Relaxed structures from a DFT study of these cases:
- (2,4-dimethylpentadienyl)(ethylcyclopentadienyl)ruthenium adsorbed on a full inhibitor layer of bis(dimethylamino)dimethylsilane (bound by SiMe2(NMe2)2 + H* → SiC4H12N* + C2H7N; 0.7 per nm²) on methylated amorphous SiO2 (a model of SiOCH), with 2.8 Si-CH3 and 1.4 OH per nm²
- the reaction O-H* + Ru(EtCp)(dmpd) → O-Ru(EtCp)* + Hdmpd (Ru(EtCp)(dmpd) = (2,4-dimethylpentadienyl)(ethylcyclopentadienyl)ruthenium) at a full inhibitor layer of bis(dimethylamino)dimethylsilane (bound by SiMe2(NMe2)2 + H* → SiC4H12N* + C2H7N; 0.7 per nm²) on methylated amorphous SiO2 (a model of SiOCH), with 2.8 Si-CH3 and 1.4 OH per nm²
- the reaction O-[C4H12NSi]* + Ru(EtCp)(dmpd) → O-Ru(EtCp)* + [C4H12NSi]dmpd (Ru(EtCp)(dmpd) = (2,4-dimethylpentadienyl)(ethylcyclopentadienyl)ruthenium) at a full inhibitor layer of bis(dimethylamino)dimethylsilane (bound by SiMe2(NMe2)2 + H* → SiC4H12N* + C2H7N; 0.7 per nm²) on methylated amorphous SiO2 (a model of SiOCH), with 2.8 Si-CH3 and 1.4 OH per nm²

They can include metastable forms and reference structures, such as a clean host or a free molecule. Learned potentials proposed many of the starting structures, and made any amorphous part.

A slab (C22H51NO56RuSi30), relaxed in r2SCAN+rVV10 with the first 34 atoms held:
161
Lattice="12.0481 0 0 -0.1842 12.0409 0 0 0 30" pbc="T T F"
H 6.495 8.504 6
H 1.397 2.37 6.221
H 5.891 4.253 6.189
H 11.44 11.547 6.236
O 0.269 11.591 6.618
O 0.771 2.226 6.933
O 8.161 3.645 7.092
H 10.633 4.226 7.212
Si 6.606 3.958 7.436
Si 6.571 8.685 7.449
Si 0.771 0.764 7.654
O 7.192 10.182 7.744
H 2.94 4.14 7.884
Si 9.444 3.98 8.027
O 5.941 2.668 8.148
O 7.549 7.546 8.092
O 5.076 8.57 8.086
O 2.237 0.405 8.21
O 6.488 5.182 8.481
O 9.145 0.083 8.704
O 11.695 0.874 8.784
O 9.067 5.368 8.81
O 3.884 10.753 8.875
O 9.703 2.679 8.951
Si 7.654 6.183 8.968
Si 7.948 10.878 9.001
Si 3.326 0.06 9.346
Si 10.2 1.178 9.301
Si 4.285 9.267 9.312
O 8.806 9.659 9.647
O 2.968 8.441 9.835
O 6.863 11.426 10.101
O 5.329 9.28 10.562
O 2.308 11.819 10.685
Si 3.017 4.299 9.331
O 3.017 5.894 9.471
O 4.474 1.163 9.663
Si 5.369 2.514 9.671
O 4.384 3.744 9.991
O 1.803 3.602 10.153
O 7.291 6.473 10.509
Si 2.854 7.024 10.583
O 6.539 2.632 10.811
O 10.332 1.087 10.902
Si 9.204 9.477 11.212
O 1.417 6.784 11.301
O 10.688 10.01 11.475
O 11.735 3.26 11.556
O 4.138 7.038 11.587
Si 1.307 3.313 11.67
O 9.014 7.964 11.716
Si 7.098 11.469 11.715
Si 10.475 2.328 11.931
O 9.05 3.155 11.872
Si 7.665 7.094 11.945
Si 4.968 8.408 11.922
O 7.943 0.849 12.046
Si 7.586 2.413 12.035
Si 2.006 0.291 12.133
O 8.183 10.353 12.096
O 1.973 1.925 12.212
O 0.317 11.826 12.329
O 6.41 7.976 12.52
O 1.709 4.564 12.653
Si 1.178 6.111 12.764
Si 11.447 10.589 12.776
O 5.874 11.279 12.755
O 3.98 9.258 12.875
O 7.978 5.948 13.01
O 0.307 9.345 13.268
O 2.738 11.619 13.264
O 10.767 1.798 13.415
O 11.722 6.108 13.37
O 7.084 2.746 13.542
H 9.238 3.911 13.715
O 1.953 7.16 13.754
O 10.413 11.209 13.877
Si 3.352 10.287 13.964
Si 1.146 8.469 14.344
Si 5.966 11.254 14.421
Si 10.326 0.669 14.489
Si 8.51 5.787 14.543
O 9.199 4.304 14.597
H 7.021 9.108 14.735
H 8.266 10.35 14.722
O 8.769 0.958 14.799
Si 7.4 1.849 14.906
Si 11.283 6.491 14.932
O 9.703 6.859 14.876
O 2.271 9.492 14.893
O 6.221 0.734 14.957
O 4.528 10.722 14.958
H 2.842 2.076 15.129
H 1.103 2.387 15.083
C 7.26 10.121 15.062
O 0.061 7.856 15.373
H 6.259 5.493 15.492
C 1.948 2.206 15.75
H 11.561 4.164 15.652
H 2.963 5.36 15.725
C 7.153 6.067 15.735
H 6.876 7.123 15.728
O 11.187 0.86 15.811
C 11.696 5.143 16.112
H 7.24 10.14 16.155
H 2.092 3.104 16.369
H 3.578 7.897 16.429
N 1.719 1.009 16.542
C 7.337 2.772 16.49
H 6.494 3.462 16.526
H 0.668 5.244 16.491
C 3.591 5.658 16.55
H 3.755 0.523 16.706
H 8.255 3.323 16.676
H 7.456 5.821 16.753
C 3.949 6.998 16.901
H 0.542 10.227 16.864
H 11.024 5.192 16.974
Si 0.142 0.58 17.079
C 2.874 0.653 17.345
H 7.199 2.035 17.285
C 4.299 4.79 17.447
H 4.241 3.71 17.456
H 10.969 10.435 17.529
C -0.058 10.825 17.552
H 1.035 8.073 17.944
H 2.519 11.751 17.868
C 4.87 6.948 17.983
H 3.118 1.42 18.1
H 11.408 2.666 18.147
C 5.098 5.581 18.328
C 11.493 1.622 18.457
H 5.307 7.805 18.474
Ru 2.905 6.032 18.585
H 0.209 6.615 18.625
C 1.101 7.227 18.622
H 0.327 10.661 18.561
H 10.494 1.271 18.729
H 1.664 3.505 18.874
H 6.984 4.781 18.869
H 0.445 4.838 18.972
C 1.467 4.537 19.16
H 2.564 9.382 19.213
H 0.065 1.594 19.356
C 6.041 5.053 19.361
H 5.639 4.117 19.76
C 1.851 7.454 19.814
H 6.838 6.922 20.13
C 2.378 8.827 20.134
C 2.175 4.981 20.32
H 3.337 3.189 20.513
C 6.333 6.027 20.496
C 2.261 6.367 20.646
H 3.304 8.79 20.711
H 1.639 9.391 20.712
H 5.407 6.342 20.982
C 2.979 4.008 21.14
H 6.978 5.568 21.246
H 2.916 6.622 21.477
H 3.837 4.479 21.623
H 2.352 3.565 21.92

A slab (C22H51NO56RuSi30), relaxed in r2SCAN+rVV10 with the first 34 atoms held:
161
Lattice="12.0481 0 0 -0.1842 12.0409 0 0 0 30" pbc="T T F"
H 6.495 8.504 6
H 1.397 2.37 6.221
H 5.891 4.253 6.189
H 11.44 11.547 6.236
O 0.269 11.591 6.618
O 0.771 2.226 6.933
O 8.161 3.645 7.092
H 10.633 4.226 7.212
Si 6.606 3.958 7.436
Si 6.571 8.685 7.449
Si 0.771 0.764 7.654
O 7.192 10.182 7.744
H 2.94 4.14 7.884
Si 9.444 3.98 8.027
O 5.941 2.668 8.148
O 7.549 7.546 8.092
O 5.076 8.57 8.086
O 2.237 0.405 8.21
O 6.488 5.182 8.481
O 9.145 0.083 8.704
O 11.695 0.874 8.784
O 9.067 5.368 8.81
O 3.884 10.753 8.875
O 9.703 2.679 8.951
Si 7.654 6.183 8.968
Si 7.948 10.878 9.001
Si 3.326 0.06 9.346
Si 10.2 1.178 9.301
Si 4.285 9.267 9.312
O 8.806 9.659 9.647
O 2.968 8.441 9.835
O 6.863 11.426 10.101
O 5.329 9.28 10.562
O 2.308 11.819 10.685
Si 3.014 4.302 9.33
O 3.011 5.896 9.47
O 4.473 1.164 9.662
Si 5.365 2.516 9.668
O 4.381 3.746 9.989
O 1.799 3.606 10.149
O 7.308 6.469 10.516
Si 2.851 7.025 10.584
O 6.536 2.633 10.805
O 10.328 1.088 10.903
Si 9.208 9.486 11.213
O 1.412 6.792 11.301
O 11.728 3.265 11.541
O 10.682 10.041 11.484
O 4.139 7.033 11.585
Si 1.299 3.316 11.665
O 9.023 7.973 11.72
Si 7.095 11.469 11.713
Si 10.467 2.336 11.925
O 9.04 3.158 11.866
Si 4.971 8.404 11.921
Si 7.577 2.416 12.031
Si 7.678 7.095 11.952
Si 2.016 0.294 12.136
O 7.932 0.852 12.053
O 8.182 10.357 12.096
O 1.97 1.929 12.204
O 0.331 11.824 12.354
O 6.413 7.969 12.52
O 1.69 4.57 12.651
O 5.869 11.263 12.744
Si 1.16 6.117 12.762
Si 11.438 10.605 12.797
O 3.975 9.245 12.872
O 8.01 5.962 13.028
O 0.253 9.336 13.297
O 2.771 11.628 13.25
O 10.762 1.821 13.413
O 11.698 6.112 13.364
O 7.065 2.76 13.531
H 9.214 3.885 13.729
O 1.93 7.165 13.757
O 10.413 11.244 13.9
Si 3.355 10.284 13.96
Si 1.131 8.476 14.357
Si 5.968 11.249 14.408
Si 10.316 0.709 14.501
O 9.172 4.27 14.615
Si 8.495 5.76 14.572
H 8.281 10.371 14.657
O 8.758 0.994 14.803
H 7.053 9.121 14.804
O 6.207 0.734 14.925
Si 7.373 1.862 14.898
Si 11.293 6.467 14.94
O 2.251 9.514 14.872
O 4.543 10.697 14.949
H 2.883 1.936 14.976
H 1.149 2.297 15.011
O 9.704 6.795 14.966
C 7.295 10.155 15.057
H 6.226 5.411 15.423
O 0.054 7.838 15.388
C 2.009 2.033 15.63
H 6.756 7.078 15.607
C 7.075 6.037 15.7
O 11.163 0.936 15.833
H 11.354 4.171 15.834
H 4.07 6.966 15.819
H 0.867 4.991 16.005
C 11.831 5.12 16.076
H 7.331 10.246 16.146
N 1.772 0.782 16.331
H 2.206 2.871 16.319
H 11.308 10.192 16.405
H 3.82 0.369 16.542
C 7.245 2.771 16.482
H 6.348 3.389 16.507
H 8.111 3.391 16.694
C 3.863 7.498 16.735
H 7.3 5.862 16.752
Si 0.205 0.425 16.956
H 11.596 5.377 17.113
H 5.751 8.624 17.099
C 2.916 0.414 17.155
H 1.768 6.875 17.212
H 0.8 10.116 17.241
C -0.162 10.633 17.221
H 7.144 2.022 17.272
H 4.08 4.172 17.398
C 4.748 8.376 17.408
C 2.645 7.442 17.481
H 2.591 11.466 17.598
H 3.098 1.138 17.967
H 11.36 10.406 18.15
H 11.92 2.458 18.328
C 4.554 4.578 18.291
H 1.884 4.2 18.369
H 5.58 4.259 18.41
C 11.849 1.381 18.504
H -0.004 7.871 18.535
C 2.773 8.292 18.628
C 4.087 8.862 18.578
Ru 4.285 6.677 18.745
H 10.835 1.164 18.849
H 0.488 1.13 19.316
H 6.684 5.401 19.302
H 4.496 9.563 19.291
C 2.295 4.146 19.378
C 3.686 4.715 19.416
C 0.469 7.746 19.512
H 1.418 9.672 19.497
C 6.225 6.323 19.633
H 0.725 6.691 19.629
C 1.707 8.622 19.631
H 2.318 3.089 19.66
H 6.924 7.156 19.677
H 1.615 4.66 20.06
H 11.781 8.004 20.275
C 4.07 5.488 20.555
C 5.219 6.333 20.648
H 2.126 8.554 20.639
H 3.308 5.628 21.318
H 5.791 8.236 21.456
C 5.268 7.333 21.772
H 4.271 7.611 22.119
H 5.818 6.918 22.622

A slab (C22H51NO56RuSi30), relaxed in r2SCAN+rVV10 with the first 34 atoms held:
161
Lattice="12.0481 0 0 -0.1842 12.0409 0 0 0 30" pbc="T T F"
H 6.495 8.504 6
H 1.397 2.37 6.221
H 5.891 4.253 6.189
H 11.44 11.547 6.236
O 0.269 11.591 6.618
O 0.771 2.226 6.933
O 8.161 3.645 7.092
H 10.633 4.226 7.212
Si 6.606 3.958 7.436
Si 6.571 8.685 7.449
Si 0.771 0.764 7.654
O 7.192 10.182 7.744
H 2.94 4.14 7.884
Si 9.444 3.98 8.027
O 5.941 2.668 8.148
O 7.549 7.546 8.092
O 5.076 8.57 8.086
O 2.237 0.405 8.21
O 6.488 5.182 8.481
O 9.145 0.083 8.704
O 11.695 0.874 8.784
O 9.067 5.368 8.81
O 3.884 10.753 8.875
O 9.703 2.679 8.951
Si 7.654 6.183 8.968
Si 7.948 10.878 9.001
Si 3.326 0.06 9.346
Si 10.2 1.178 9.301
Si 4.285 9.267 9.312
O 8.806 9.659 9.647
O 2.968 8.441 9.835
O 6.863 11.426 10.101
O 5.329 9.28 10.562
O 2.308 11.819 10.685
Si 3.015 4.3 9.331
O 3.012 5.895 9.472
O 4.474 1.164 9.663
Si 5.367 2.516 9.669
O 4.382 3.745 9.989
O 1.801 3.601 10.152
O 7.294 6.474 10.509
Si 2.852 7.025 10.584
O 6.538 2.638 10.807
O 10.331 1.088 10.902
Si 9.205 9.482 11.213
O 1.416 6.787 11.306
O 10.687 10.019 11.482
O 11.736 3.26 11.557
O 4.137 7.037 11.587
Si 1.308 3.313 11.67
O 9.016 7.968 11.717
Si 7.097 11.471 11.714
Si 10.473 2.33 11.93
O 9.048 3.157 11.87
Si 7.668 7.096 11.945
Si 4.97 8.406 11.922
O 7.937 0.854 12.044
Si 7.583 2.418 12.031
Si 2.01 0.292 12.134
O 8.184 10.358 12.097
O 1.977 1.926 12.211
O 0.319 11.83 12.334
O 6.411 7.975 12.52
O 1.712 4.564 12.653
Si 1.179 6.109 12.768
Si 11.448 10.596 12.784
O 5.874 11.276 12.754
O 3.979 9.254 12.874
O 7.989 5.949 13.008
O 0.306 9.349 13.272
O 2.745 11.619 13.262
O 10.761 1.802 13.415
O 11.726 6.101 13.382
O 7.076 2.756 13.535
H 9.245 3.905 13.714
O 1.953 7.163 13.754
O 10.42 11.219 13.891
Si 3.354 10.285 13.963
Si 1.148 8.471 14.345
Si 5.965 11.257 14.419
Si 10.311 0.68 14.492
Si 8.515 5.781 14.542
O 9.205 4.298 14.596
H 8.268 10.35 14.711
O 8.749 0.959 14.783
H 7.016 9.115 14.776
O 6.204 0.741 14.946
Si 7.384 1.855 14.898
Si 11.288 6.49 14.943
O 9.706 6.852 14.886
O 2.273 9.494 14.893
O 4.533 10.713 14.958
H 2.823 2.085 15.078
H 1.083 2.393 15.058
C 7.265 10.136 15.071
O 0.062 7.86 15.373
H 6.26 5.479 15.472
C 1.933 2.183 15.71
H 11.533 4.172 15.71
H 2.959 5.474 15.739
C 7.149 6.058 15.723
H 6.868 7.113 15.703
O 11.141 0.898 15.83
C 11.706 5.158 16.14
H 7.261 10.188 16.163
N 1.712 0.949 16.448
H 2.079 3.053 16.37
H 3.75 7.966 16.444
C 7.321 2.771 16.485
H 6.471 3.452 16.532
H 0.69 5.244 16.488
H 3.757 0.505 16.601
C 3.603 5.728 16.566
H 8.233 3.331 16.674
H 7.438 5.817 16.746
H 0.221 10.188 16.77
C 4.05 7.043 16.923
H 11.064 5.249 17.021
Si 0.139 0.592 17.055
C 2.872 0.579 17.24
H 7.193 2.026 17.276
H 4.128 3.741 17.46
C 4.256 4.814 17.454
C -0.151 10.85 17.553
H 10.855 10.582 17.745
H 2.537 11.645 17.708
H 1.092 8.141 17.823
H 3.095 1.311 18.037
C 4.98 6.942 18.001
H 6.631 8.263 17.977
H 11.63 2.744 18.132
C 5.098 5.558 18.327
C 11.626 1.698 18.445
H 5.138 8.988 18.527
H 0.409 10.637 18.466
Ru 2.955 6.152 18.601
H 0.258 6.752 18.62
C 1.159 7.347 18.56
C 5.744 8.08 18.599
H 10.607 1.445 18.75
H 2.615 9.549 18.996
H 1.706 3.657 19.096
H 0.493 4.998 19.109
H 5.717 5.14 19.107
H 0.219 1.612 19.326
C 1.516 4.707 19.303
C 1.913 7.665 19.731
C 6.184 7.849 20.039
C 2.424 9.062 19.954
H 6.885 7.014 20.11
C 2.243 5.237 20.413
H 6.683 8.731 20.443
H 3.344 9.081 20.542
H 1.673 9.661 20.481
C 2.33 6.645 20.636
H 3.423 3.473 20.717
H 5.325 7.615 20.67
C 3.067 4.331 21.289
H 2.984 6.96 21.445
H 3.929 4.846 21.717
H 2.458 3.943 22.112

A slab (C22H51NO56RuSi30), relaxed in r2SCAN+rVV10 with the first 34 atoms held:
161
Lattice="12.0481 0 0 -0.1842 12.0409 0 0 0 30" pbc="T T F"
H 6.495 8.504 6
H 1.397 2.37 6.221
H 5.891 4.253 6.189
H 11.44 11.547 6.235
O 0.269 11.591 6.618
O 0.771 2.226 6.933
O 8.161 3.645 7.092
H 10.633 4.226 7.212
Si 6.606 3.958 7.436
Si 6.571 8.685 7.449
Si 0.771 0.764 7.654
O 7.192 10.182 7.744
H 2.94 4.14 7.884
Si 9.444 3.98 8.027
O 5.941 2.668 8.148
O 7.549 7.546 8.092
O 5.076 8.57 8.086
O 2.237 0.405 8.21
O 6.488 5.182 8.481
O 9.145 0.083 8.704
O 11.695 0.874 8.784
O 9.067 5.368 8.81
O 3.884 10.753 8.875
O 9.703 2.679 8.951
Si 7.654 6.183 8.968
Si 7.948 10.878 9.001
Si 3.326 0.06 9.346
Si 10.2 1.178 9.301
Si 4.285 9.267 9.312
O 8.806 9.659 9.647
O 2.968 8.441 9.835
O 6.863 11.426 10.101
O 5.329 9.28 10.562
O 2.308 11.819 10.685
Si 3.03 4.284 9.318
O 3.074 5.882 9.433
O 4.475 1.158 9.663
Si 5.366 2.51 9.659
O 4.384 3.734 9.999
O 1.813 3.556 10.105
Si 2.868 7.008 10.537
O 7.329 6.375 10.553
O 6.551 2.646 10.758
O 10.354 1.101 10.903
O 1.396 6.741 11.167
Si 9.163 9.471 11.22
O 11.761 3.275 11.537
O 10.636 10.003 11.547
Si 1.329 3.284 11.629
O 4.117 7.038 11.585
O 9.065 3.204 11.724
O 8.994 7.944 11.658
Si 7.086 11.506 11.725
Si 10.466 2.384 11.897
Si 4.982 8.392 11.914
O 7.941 0.893 12.017
Si 7.626 2.474 11.952
Si 7.693 7.03 11.992
Si 1.956 0.258 12.12
O 8.131 10.348 12.106
O 1.95 1.891 12.211
O 0.269 11.793 12.323
O 6.408 7.927 12.504
O 1.801 4.549 12.561
Si 1.189 6.067 12.625
Si 11.375 10.603 12.846
O 5.87 11.36 12.796
O 4.042 9.256 12.91
O 11.735 5.976 13.214
O 8.066 6.059 13.221
O 2.642 11.54 13.249
O 10.704 1.882 13.406
O 7.12 2.889 13.434
O 0.158 9.346 13.443
O 1.915 7.161 13.596
O 10.371 11.3 13.928
H 10.026 8.308 14.026
Si 3.302 10.243 13.965
H 8.399 8.947 14.098
H 5.155 4.979 14.317
Si 1.082 8.36 14.344
Si 10.227 0.769 14.474
Si 5.828 11.463 14.459
H 4.743 7.645 14.596
C 9.103 8.3 14.606
O 8.644 0.99 14.706
Si 7.351 1.993 14.793
Si 8.551 6.54 14.753
O 6.064 0.993 14.878
Si 11.529 6.025 14.862
O 2.251 9.372 14.867
O 4.4 10.86 14.959
C 4.645 5.46 15.142
O 9.97 5.769 15.138
H 8.084 10.648 15.125
C 4.484 6.882 15.309
O 0.082 7.524 15.331
H 0.113 3.726 15.421
H 1.527 4.801 15.446
H 6.811 9.445 15.418
C 7.053 10.508 15.422
H 9.326 8.727 15.586
C 0.469 4.721 15.703
O 11.016 1.046 15.841
H 4.68 2.814 15.758
O 7.523 6.167 15.891
H 1.536 11.934 15.862
H 2.999 3.026 16.15
H 11.807 9.99 16.208
C 7.534 3.027 16.283
H 8.524 3.491 16.295
C 4.119 4.797 16.268
H 6.81 3.838 16.355
C 4.012 3.321 16.455
H 6.943 10.865 16.451
C 3.819 7.091 16.566
H 0.382 4.823 16.787
Ru 5.745 6.331 16.884
H 3.5 8.047 16.952
C 1.553 11.972 16.962
H 7.436 2.383 17.16
C 3.653 5.81 17.179
H 1.981 0.954 17.255
C -0.011 10.166 17.269
H 2.366 11.322 17.299
Si 11.232 0.651 17.432
H 9.005 5.964 17.512
H 0.845 9.535 17.527
H 9.152 11.091 17.479
H 7.67 7.989 17.6
N 0.29 11.56 17.561
H 6.156 9.011 17.652
C 6.617 8.046 17.835
H 4.241 1.751 17.925
C 4.269 2.84 17.879
H 11.182 9.823 17.853
H 0.571 2.634 17.983
H 8.859 0.636 18.075
H 10.902 2.99 18.11
H 3.181 5.621 18.132
C 9.48 11.937 18.087
H 5.25 3.176 18.222
C 11.661 2.229 18.313
H 3.52 3.224 18.576
C 8.956 6.032 18.608
C 5.985 7.231 18.808
H 8.484 3.367 18.87
H 8.987 7.089 18.872
H 9.839 5.539 19.019
C 7.719 5.36 19.094
H 4.3 8.553 19.066
H 9.602 11.59 19.115
C 6.478 5.925 19.198
H 11.712 2.072 19.392
C 7.924 3.964 19.593
C 4.825 7.764 19.604
H 5.726 5.312 19.691
H 6.988 3.455 19.822
H 4.112 6.981 19.869
H 8.535 3.991 20.502
H 5.196 8.197 20.539

A slab (C15H39NO56RuSi30), relaxed in r2SCAN+rVV10 with the first 34 atoms held:
142
Lattice="12.0481 0 0 -0.1842 12.0409 0 0 0 30" pbc="T T F"
H 6.495 8.504 6
H 1.397 2.37 6.221
H 5.891 4.253 6.189
H 11.44 11.547 6.235
O 0.269 11.591 6.618
O 0.771 2.226 6.933
O 8.161 3.645 7.092
H 10.633 4.226 7.212
Si 6.606 3.958 7.436
Si 6.571 8.685 7.449
Si 0.771 0.764 7.654
O 7.192 10.182 7.744
H 2.94 4.14 7.884
Si 9.444 3.98 8.027
O 5.941 2.668 8.148
O 7.549 7.546 8.092
O 5.076 8.57 8.086
O 2.237 0.405 8.21
O 6.488 5.182 8.481
O 9.145 0.083 8.704
O 11.695 0.874 8.784
O 9.067 5.368 8.81
O 3.884 10.753 8.875
O 9.703 2.679 8.951
Si 7.654 6.183 8.968
Si 7.948 10.878 9.001
Si 3.326 0.06 9.346
Si 10.2 1.178 9.301
Si 4.285 9.267 9.312
O 8.806 9.659 9.647
O 2.968 8.441 9.835
O 6.863 11.426 10.101
O 5.329 9.28 10.562
O 2.308 11.819 10.685
Si 3.035 4.278 9.317
O 3.085 5.876 9.427
O 4.477 1.157 9.664
Si 5.371 2.507 9.662
O 4.39 3.733 10.005
O 1.82 3.538 10.097
O 7.32 6.388 10.538
Si 2.866 7.005 10.526
O 6.548 2.638 10.776
O 10.35 1.09 10.905
O 1.386 6.732 11.132
Si 9.166 9.48 11.22
O 11.77 3.245 11.537
O 10.631 10.03 11.548
Si 1.337 3.271 11.624
O 4.118 7.039 11.57
O 9.073 3.195 11.71
O 9.012 7.951 11.654
Si 7.08 11.501 11.73
Si 10.469 2.369 11.903
Si 4.993 8.382 11.918
O 7.939 0.884 12.039
Si 7.64 2.467 11.959
Si 7.714 7.03 11.968
Si 1.957 0.25 12.124
O 8.12 10.337 12.108
O 1.971 1.886 12.214
O 0.263 11.809 12.346
O 1.794 4.553 12.534
O 6.421 7.901 12.499
Si 1.169 6.066 12.593
O 5.869 11.357 12.809
H 4.901 5.085 12.872
O 4.07 9.228 12.941
Si 11.354 10.626 12.86
O 8.131 6.002 13.125
O 11.719 5.957 13.183
O 2.64 11.507 13.237
O 10.682 1.886 13.423
O 7.164 2.899 13.448
O 1.881 7.18 13.549
O 0.116 9.364 13.473
C 4.54 4.963 13.883
O 10.328 11.319 13.926
Si 3.3 10.219 13.974
H 4.338 2.735 14.068
H 9.941 8.33 14.189
H 8.265 8.84 14.171
Si 1.054 8.357 14.336
Si 10.213 0.783 14.506
C 4.243 3.713 14.517
Si 5.814 11.464 14.472
Si 8.544 6.418 14.689
H 4.426 7.074 14.662
C 8.979 8.213 14.691
O 8.638 1.045 14.781
Si 7.318 2.017 14.822
C 4.312 6.014 14.831
Si 11.53 5.987 14.835
O 6.048 1.001 14.877
O 2.242 9.346 14.862
O 4.381 10.872 14.964
O 9.974 5.709 15.109
H 8.059 10.634 15.194
O 0.066 7.49 15.307
H 0.067 3.688 15.395
H 1.512 4.714 15.389
Ru 5.809 4.758 15.524
H 6.759 9.463 15.493
C 7.019 10.521 15.474
C 0.458 4.673 15.664
O 7.433 5.898 15.687
H 9.096 8.585 15.71
O 11.032 1.016 15.863
C 3.843 3.961 15.859
C 3.903 5.387 16.063
H 11.735 10.006 16.079
H 1.709 11.878 16.157
C 7.45 3.006 16.38
H 8.276 3.717 16.396
H 6.89 10.903 16.492
H 4.007 2.005 16.643
H 2.382 2.642 16.598
H 0.388 4.78 16.749
C 3.42 2.91 16.831
H 6.508 3.473 16.793
H 3.677 5.902 16.986
H 7.628 2.253 17.156
C 11.88 10.076 17.168
C 1.564 11.757 17.242
H 0.613 9.364 17.448
Si 11.23 0.596 17.458
H 9.028 11.186 17.474
H 10.952 9.752 17.642
H 2.249 10.971 17.575
N 0.197 11.415 17.605
H 2.044 0.646 17.728
H 0.631 2.551 17.946
C 9.437 11.971 18.112
H 8.873 0.722 18.179
H 10.985 2.907 18.247
C 11.754 2.137 18.348
C 3.524 3.326 18.292
H 4.542 3.633 18.542
H 2.859 4.163 18.515
H 3.249 2.502 18.953
H 9.572 11.556 19.113
H 11.903 1.941 19.412

A slab (C8H31NO56Si30), relaxed in r2SCAN+rVV10 with the first 34 atoms held:
126
Lattice="12.0481 0 0 -0.1842 12.0409 0 0 0 27.5" pbc="T T F"
H 6.495 8.504 6
H 1.397 2.37 6.221
H 5.891 4.253 6.189
H 11.44 11.547 6.235
O 0.269 11.591 6.618
O 0.771 2.226 6.933
O 8.161 3.645 7.092
H 10.633 4.226 7.212
Si 6.606 3.958 7.436
Si 6.571 8.685 7.449
Si 0.771 0.764 7.654
O 7.192 10.182 7.743
H 2.94 4.14 7.884
Si 9.444 3.98 8.027
O 5.941 2.668 8.148
O 7.549 7.546 8.092
O 5.076 8.57 8.086
O 2.237 0.405 8.21
O 6.488 5.182 8.481
O 9.145 0.083 8.704
O 11.695 0.874 8.784
O 9.067 5.368 8.81
O 3.884 10.753 8.875
O 9.703 2.679 8.951
Si 7.654 6.183 8.968
Si 7.948 10.878 9
Si 3.326 0.06 9.347
Si 10.2 1.178 9.301
Si 4.285 9.267 9.312
O 8.806 9.659 9.647
O 2.968 8.441 9.835
O 6.863 11.426 10.101
O 5.329 9.28 10.562
O 2.308 11.819 10.685
Si 3.016 4.3 9.331
O 3.011 5.895 9.472
O 4.473 1.164 9.663
Si 5.367 2.515 9.67
O 4.384 3.746 9.99
O 1.801 3.603 10.15
O 7.3 6.468 10.513
Si 2.847 7.025 10.584
O 6.537 2.631 10.811
O 10.325 1.086 10.904
Si 9.201 9.483 11.214
O 1.406 6.79 11.296
O 11.729 3.257 11.543
O 10.679 10.029 11.483
O 4.132 7.035 11.587
Si 1.3 3.315 11.665
O 9.016 7.968 11.72
Si 7.093 11.47 11.714
Si 10.47 2.328 11.931
O 9.045 3.155 11.876
Si 7.669 7.094 11.948
Si 4.967 8.404 11.919
Si 7.581 2.414 12.037
Si 2.004 0.295 12.13
O 7.936 0.849 12.056
O 8.174 10.352 12.098
O 1.972 1.93 12.208
O 0.311 11.841 12.329
O 6.407 7.969 12.518
O 1.682 4.571 12.649
O 5.864 11.277 12.746
Si 1.153 6.118 12.759
Si 11.438 10.609 12.785
O 3.979 9.257 12.867
O 7.989 5.958 13.025
O 0.295 9.362 13.269
O 2.731 11.617 13.262
O 10.77 1.813 13.42
O 11.693 6.12 13.366
O 7.077 2.757 13.541
H 9.22 3.899 13.735
O 1.925 7.165 13.75
O 10.41 11.235 13.889
Si 3.353 10.282 13.958
Si 1.136 8.484 14.341
Si 5.962 11.255 14.412
Si 10.327 0.694 14.506
O 9.179 4.293 14.617
Si 8.492 5.777 14.564
H 7.047 9.118 14.714
H 8.27 10.381 14.716
O 8.772 0.99 14.814
O 6.22 0.735 14.94
Si 7.387 1.858 14.907
Si 11.279 6.506 14.933
O 9.688 6.833 14.935
O 2.278 9.484 14.881
O 4.527 10.724 14.95
H 2.324 1.428 15.06
H 1.241 2.819 15.097
C 7.267 10.133 15.051
H 6.231 5.438 15.433
O 0.045 7.876 15.37
C 1.745 2.077 15.719
C 7.092 6.043 15.721
H 6.791 7.092 15.684
O 11.168 0.87 15.847
H 11.342 4.226 15.842
H 0.818 5.092 16.136
C 11.778 5.187 16.111
H 7.243 10.146 16.143
H 2.449 2.613 16.361
C 7.278 2.762 16.499
H 6.366 3.357 16.564
Si 0.503 1.108 16.709
H 8.137 3.401 16.683
H 7.356 5.81 16.753
H 3.16 0.173 17.032
N 0.965 11.593 17.048
H 11.449 5.448 17.12
H 11.142 10.655 17.22
H 7.231 2.003 17.284
H 2.734 10.487 17.272
H 0.481 9.578 17.38
C 2.335 11.476 17.518
C 0.104 10.575 17.626
H 11.582 2.995 18.008
C 12.013 2.02 18.242
H 2.419 11.609 18.609
H 0.044 10.646 18.724
H 11.259 1.442 18.782
H 0.808 2.181 18.919
